Relaxed structures: BeP2

Hydrostatic pressure was applied to BeP2. The atoms and the lattice relaxed at each pressure.

BeP2 (P21/c), relaxed in PBEsol (GPAW):
{"group": "P2_1/c", "cell": {"a": 8.156, "b": 6.867, "c": 7.059, "beta": 102.5}, "sites": [["Be", "4e", 0.0916, 0.2496, 0.3977], ["Be", "4e", 0.3877, 0.5954, 0.2224], ["P", "4e", 0.0554, 0.7461, 0.889], ["P", "4e", 0.2368, 0.5129, 0.4293], ["P", "4e", 0.2405, 0.5101, 0.9394], ["P", "4e", 0.39, 0.5822, 0.7213]]}

BeP2 (P21/c), at 2.5 GPa, relaxed in HSE06 (VASP):
{"group": "P2_1/c", "cell": {"a": 8.099, "b": 6.795, "c": 6.986, "beta": 102.45}, "sites": [["Be", "4e", 0.0914, 0.2496, 0.3976], ["Be", "4e", 0.3879, 0.5947, 0.2225], ["P", "4e", 0.0566, 0.7464, 0.8893], ["P", "4e", 0.2371, 0.5127, 0.43], ["P", "4e", 0.2406, 0.5101, 0.9391], ["P", "4e", 0.3893, 0.5816, 0.7213]]}

BeP2 (P21/c), at 2.5 GPa, relaxed in PBEsol (GPAW):
{"group": "P2_1/c", "cell": {"a": 8.079, "b": 6.807, "c": 6.994, "beta": 102.5}, "sites": [["Be", "4e", 0.0924, 0.2497, 0.3978], ["Be", "4e", 0.3881, 0.5959, 0.2225], ["P", "4e", 0.0547, 0.746, 0.8889], ["P", "4e", 0.2373, 0.5123, 0.4287], ["P", "4e", 0.2411, 0.5094, 0.9401], ["P", "4e", 0.3911, 0.5825, 0.7215]]}

BeP2 (P21/c), at 2.5 GPa, relaxed in r2SCAN (VASP):
{"group": "P2_1/c", "cell": {"a": 8.115, "b": 6.823, "c": 7.016, "beta": 102.48}, "sites": [["Be", "4e", 0.0915, 0.2495, 0.3976], ["Be", "4e", 0.3879, 0.5946, 0.2225], ["P", "4e", 0.0565, 0.7461, 0.8894], ["P", "4e", 0.2369, 0.5129, 0.4302], ["P", "4e", 0.2406, 0.5102, 0.9386], ["P", "4e", 0.3895, 0.5812, 0.7212]]}

BeP2 (P21/c), at 5 GPa, relaxed in HSE06 (VASP):
{"group": "P2_1/c", "cell": {"a": 8.032, "b": 6.742, "c": 6.929, "beta": 102.45}, "sites": [["Be", "4e", 0.0921, 0.2497, 0.3977], ["Be", "4e", 0.3882, 0.5951, 0.2226], ["P", "4e", 0.0559, 0.7464, 0.8892], ["P", "4e", 0.2375, 0.5122, 0.4295], ["P", "4e", 0.241, 0.5095, 0.9398], ["P", "4e", 0.3903, 0.5818, 0.7215]]}

BeP2 (P21/c), at 5 GPa, relaxed in PBEsol (GPAW):
{"group": "P2_1/c", "cell": {"a": 8.009, "b": 6.755, "c": 6.936, "beta": 102.5}, "sites": [["Be", "4e", 0.0932, 0.2499, 0.398], ["Be", "4e", 0.3884, 0.5964, 0.2225], ["P", "4e", 0.054, 0.7459, 0.8888], ["P", "4e", 0.2377, 0.5119, 0.4282], ["P", "4e", 0.2417, 0.5088, 0.9408], ["P", "4e", 0.3921, 0.5828, 0.7216]]}

BeP2 (P21/c), at 5 GPa, relaxed in r2SCAN (VASP):
{"group": "P2_1/c", "cell": {"a": 8.046, "b": 6.769, "c": 6.957, "beta": 102.48}, "sites": [["Be", "4e", 0.0922, 0.2497, 0.3977], ["Be", "4e", 0.3881, 0.595, 0.2225], ["P", "4e", 0.0558, 0.7461, 0.8892], ["P", "4e", 0.2373, 0.5124, 0.4297], ["P", "4e", 0.2411, 0.5096, 0.9393], ["P", "4e", 0.3905, 0.5815, 0.7214]]}

BeP2 (P21/c), at 10 GPa, relaxed in HSE06 (VASP):
{"group": "P2_1/c", "cell": {"a": 7.914, "b": 6.65, "c": 6.828, "beta": 102.44}, "sites": [["Be", "4e", 0.0933, 0.2499, 0.398], ["Be", "4e", 0.3887, 0.5961, 0.2227], ["P", "4e", 0.0547, 0.7463, 0.8889], ["P", "4e", 0.2383, 0.5113, 0.4286], ["P", "4e", 0.2418, 0.5085, 0.941], ["P", "4e", 0.392, 0.5823, 0.7218]]}

BeP2 (P21/c), at 10 GPa, relaxed in PBEsol (GPAW):
{"group": "P2_1/c", "cell": {"a": 7.886, "b": 6.665, "c": 6.832, "beta": 102.49}, "sites": [["Be", "4e", 0.0945, 0.2499, 0.8981], ["Be", "4e", 0.3889, 0.5975, 0.2225], ["P", "4e", 0.0528, 0.7457, 0.8886], ["P", "4e", 0.2384, 0.5112, 0.4273], ["P", "4e", 0.2426, 0.5077, 0.9418], ["P", "4e", 0.3939, 0.5834, 0.7218]]}

BeP2 (P21/c), at 10 GPa, relaxed in r2SCAN (VASP):
{"group": "P2_1/c", "cell": {"a": 7.925, "b": 6.676, "c": 6.855, "beta": 102.47}, "sites": [["Be", "4e", 0.0935, 0.2499, 0.398], ["Be", "4e", 0.3886, 0.5959, 0.2226], ["P", "4e", 0.0545, 0.746, 0.889], ["P", "4e", 0.238, 0.5116, 0.4289], ["P", "4e", 0.2419, 0.5086, 0.9403], ["P", "4e", 0.3922, 0.5821, 0.7217]]}
